Relaxed structures: P63/mmc WS2(0001) on F-43m VFeSb(110)

8 cells of WS2(0001) on 3 of VFeSb(110), with [1-100] along [001]; the film is strained by +4.6% and −3.9% in the plane and +0.6% along its normal. The learned potential PET-MAD placed the film on the substrate, for up to three pairs of terminations. DFT then relaxed up to 6 Å on each side of the interface, with the rest of the substrate held and the rest of the film rigid, and the same atoms of each slab alone.

The interface (33 Fe, 64 S, 33 Sb, 33 V and 32 W atoms), relaxed in r2SCAN+rVV10:
195
Lattice="0 5.7383 0 -12.1727 0 0 0 0 60.48" pbc="T T F"
Sb -8.116 2.68 7.912
Sb -4.058 2.68 7.912
Sb -0.001 2.68 7.912
Fe -10.144 4.205 8.339
Fe -6.086 4.205 8.339
Fe -2.029 4.205 8.339
V -8.117 5.588 8.337
V -4.059 5.588 8.337
V -0.002 5.588 8.337
V -10.144 2.849 10.037
V -6.086 2.849 10.037
V -2.029 2.849 10.037
Fe -8.117 1.352 10.117
Fe -4.059 1.352 10.117
Fe -0.002 1.352 10.117
Sb -10.146 5.712 10.249
Sb -6.088 5.712 10.249
Sb -2.03 5.712 10.249
Sb -8.117 2.826 12.137
Sb -4.059 2.826 12.137
Sb -0.002 2.826 12.137
V -8.114 5.696 12.234
V -4.057 5.696 12.234
V 0.001 5.696 12.234
Fe -10.146 4.268 12.251
Fe -6.089 4.268 12.251
Fe -2.031 4.268 12.251
Sb -10.144 0 14.214
Sb -6.086 0 14.214
Sb -2.029 0 14.214
Fe -8.115 1.435 14.214
Fe -4.058 1.435 14.214
Fe 0 1.435 14.214
V -10.144 2.869 14.214
V -6.086 2.869 14.214
V -2.029 2.869 14.214
V -8.115 0 16.242
V -4.058 0 16.242
V 0 0 16.242
Sb -8.115 2.869 16.242
Sb -4.058 2.869 16.242
Sb 0 2.869 16.242
Fe -10.144 4.304 16.242
Fe -6.086 4.304 16.242
Fe -2.029 4.304 16.242
Sb -10.144 0 18.271
Sb -6.086 0 18.271
Sb -2.029 0 18.271
Fe -8.115 1.435 18.271
Fe -4.058 1.435 18.271
Fe 0 1.435 18.271
V -10.144 2.869 18.271
V -6.086 2.869 18.271
V -2.029 2.869 18.271
V -8.115 0 20.3
V -4.058 0 20.3
V 0 0 20.3
Sb -8.115 2.869 20.3
Sb -4.058 2.869 20.3
Sb 0 2.869 20.3
Fe -10.144 4.304 20.3
Fe -6.086 4.304 20.3
Fe -2.029 4.304 20.3
Sb -10.144 0 22.329
Sb -6.086 0 22.329
Sb -2.029 0 22.329
Fe -8.115 1.435 22.329
Fe -4.058 1.435 22.329
Fe 0 1.435 22.329
V -10.144 2.869 22.329
V -6.086 2.869 22.329
V -2.029 2.869 22.329
Sb -8.091 2.926 24.298
Sb -0.024 2.926 24.298
V -8.097 0.04 24.364
V -0.018 0.04 24.364
Sb -4.058 2.85 24.377
Fe -10.144 4.302 24.358
Fe -6.051 4.332 24.41
Fe -2.065 4.332 24.41
V -4.058 5.726 24.4
Fe -8.112 1.446 26.25
Fe -0.003 1.446 26.249
V -10.144 2.877 26.251
Sb -10.144 0.015 26.371
V -6.116 2.902 26.374
V -2 2.902 26.373
Sb -6.089 0.025 26.477
Sb -2.026 0.025 26.476
Fe -4.058 1.471 26.484
Sb -12.08 2.886 28.228
Sb -8.209 2.886 28.229
Sb -4.058 3.182 28.328
V -12.085 0.117 28.462
V -8.204 0.116 28.463
Fe -10.144 4.474 28.506
V -4.056 0.419 28.552
Fe -6.368 4.492 28.594
Fe -1.748 4.493 28.594
S -11.735 1.026 30.698
S -8.555 1.026 30.698
S -10.145 4.065 30.663
S -6.923 4.095 30.775
S -1.194 4.095 30.775
S -5.475 1.083 30.878
S -2.643 1.083 30.878
S -4.059 4.026 31.093
W -10.145 2.08 32.19
W -7.077 2.097 32.32
W -1.04 2.097 32.32
W -11.682 4.925 32.314
W -8.608 4.925 32.314
W -4.059 2.11 32.532
W -5.578 5.005 32.552
W -2.539 5.005 32.552
S -11.624 1.103 33.803
S -8.666 1.103 33.803
S -10.145 3.909 33.812
S -7.167 3.939 33.943
S -0.95 3.939 33.943
S -5.651 1.175 34.034
S -2.466 1.175 34.033
S -4.059 4.005 34.127
S -10.145 2.157 37.076
S -7.102 2.157 37.076
S -4.059 2.157 37.076
S -1.016 2.157 37.076
S -11.667 5.026 37.076
S -8.624 5.026 37.076
S -5.58 5.026 37.076
S -2.537 5.026 37.076
W -11.667 1.182 38.636
W -8.623 1.182 38.636
W -5.58 1.182 38.636
W -2.537 1.182 38.636
W -10.145 4.051 38.636
W -7.102 4.051 38.636
W -4.059 4.051 38.636
W -1.016 4.051 38.636
S -10.145 2.155 40.197
S -7.102 2.155 40.197
S -4.059 2.155 40.197
S -1.016 2.155 40.197
S -11.667 5.024 40.197
S -8.624 5.024 40.197
S -5.58 5.024 40.197
S -2.537 5.024 40.197
S -11.666 1.183 43.328
S -8.623 1.183 43.328
S -5.58 1.183 43.328
S -2.537 1.183 43.328
S -10.145 4.052 43.328
S -7.101 4.052 43.328
S -4.058 4.052 43.328
S -1.015 4.052 43.328
W -10.145 2.158 44.888
W -7.102 2.158 44.888
W -4.059 2.158 44.888
W -1.015 2.158 44.888
W -11.667 5.027 44.888
W -8.623 5.027 44.888
W -5.58 5.027 44.888
W -2.537 5.027 44.888
S -11.666 1.184 46.448
S -8.623 1.184 46.448
S -5.58 1.184 46.448
S -2.536 1.184 46.448
S -10.144 4.054 46.448
S -7.101 4.054 46.448
S -4.058 4.054 46.448
S -1.015 4.054 46.448
S -10.152 2.191 49.521
S -7.108 2.191 49.521
S -4.065 2.191 49.521
S -1.022 2.191 49.521
S -11.673 5.061 49.521
S -8.63 5.061 49.521
S -5.587 5.061 49.521
S -2.543 5.061 49.521
W -11.673 1.216 51.081
W -8.63 1.216 51.081
W -5.587 1.216 51.081
W -2.544 1.216 51.081
W -10.152 4.085 51.081
W -7.109 4.085 51.081
W -4.065 4.085 51.081
W -1.022 4.085 51.081
S -10.15 2.188 52.641
S -7.107 2.188 52.641
S -4.064 2.188 52.641
S -1.021 2.188 52.641
S -11.672 5.057 52.641
S -8.629 5.057 52.641
S -5.586 5.057 52.641
S -2.543 5.057 52.641

The strained slab of P63/mmc WS2(0001) alone (64 S and 32 W atoms), relaxed in r2SCAN+rVV10:
96
Lattice="0 5.7383 0 -12.1727 0 0 0 0 35.84" pbc="T T F"
S -11.669 1.218 7.027
S -8.625 1.218 7.027
S -5.582 1.218 7.026
S -2.539 1.218 7.026
S -10.147 4.086 7.026
S -7.104 4.087 7.026
S -4.061 4.087 7.026
S -1.018 4.086 7.027
W -10.147 2.197 8.585
W -7.103 2.197 8.585
W -4.06 2.198 8.585
W -1.017 2.197 8.585
W -11.668 5.066 8.585
W -8.625 5.066 8.585
W -5.582 5.066 8.585
W -2.539 5.066 8.585
S -11.668 1.218 10.143
S -8.625 1.218 10.143
S -5.581 1.218 10.144
S -2.539 1.218 10.144
S -10.147 4.087 10.143
S -7.103 4.087 10.144
S -4.06 4.088 10.144
S -1.017 4.087 10.144
S -10.139 2.229 13.232
S -7.095 2.229 13.232
S -4.052 2.229 13.232
S -1.009 2.229 13.232
S -11.66 5.098 13.232
S -8.617 5.098 13.232
S -5.574 5.098 13.232
S -2.53 5.098 13.232
W -11.66 1.254 14.792
W -8.617 1.254 14.792
W -5.574 1.254 14.792
W -2.53 1.254 14.792
W -10.138 4.124 14.792
W -7.095 4.124 14.792
W -4.052 4.124 14.792
W -1.009 4.124 14.792
S -10.139 2.228 16.353
S -7.095 2.228 16.353
S -4.052 2.228 16.353
S -1.009 2.228 16.353
S -11.66 5.097 16.353
S -8.617 5.097 16.353
S -5.574 5.097 16.353
S -2.53 5.097 16.353
S -11.659 1.255 19.484
S -8.616 1.255 19.484
S -5.573 1.255 19.484
S -2.53 1.255 19.484
S -10.138 4.125 19.484
S -7.095 4.125 19.484
S -4.051 4.125 19.484
S -1.008 4.125 19.484
W -10.138 2.231 21.044
W -7.095 2.231 21.044
W -4.052 2.231 21.044
W -1.009 2.231 21.044
W -11.66 5.1 21.044
W -8.617 5.1 21.044
W -5.574 5.1 21.044
W -2.53 5.1 21.044
S -11.659 1.257 22.604
S -8.616 1.257 22.604
S -5.573 1.257 22.604
S -2.53 1.257 22.604
S -10.138 4.126 22.604
S -7.095 4.126 22.604
S -4.051 4.126 22.604
S -1.008 4.126 22.604
S -10.145 2.264 25.677
S -7.102 2.264 25.677
S -4.059 2.264 25.677
S -1.015 2.264 25.677
S -11.667 5.133 25.677
S -8.623 5.133 25.677
S -5.58 5.133 25.677
S -2.537 5.133 25.677
W -11.667 1.288 27.237
W -8.624 1.288 27.237
W -5.58 1.288 27.237
W -2.537 1.288 27.237
W -10.145 4.157 27.237
W -7.102 4.157 27.237
W -4.059 4.157 27.237
W -1.016 4.157 27.237
S -10.144 2.261 28.797
S -7.101 2.261 28.797
S -4.058 2.261 28.797
S -1.014 2.261 28.797
S -11.665 5.13 28.797
S -8.622 5.13 28.797
S -5.579 5.13 28.797
S -2.536 5.13 28.797
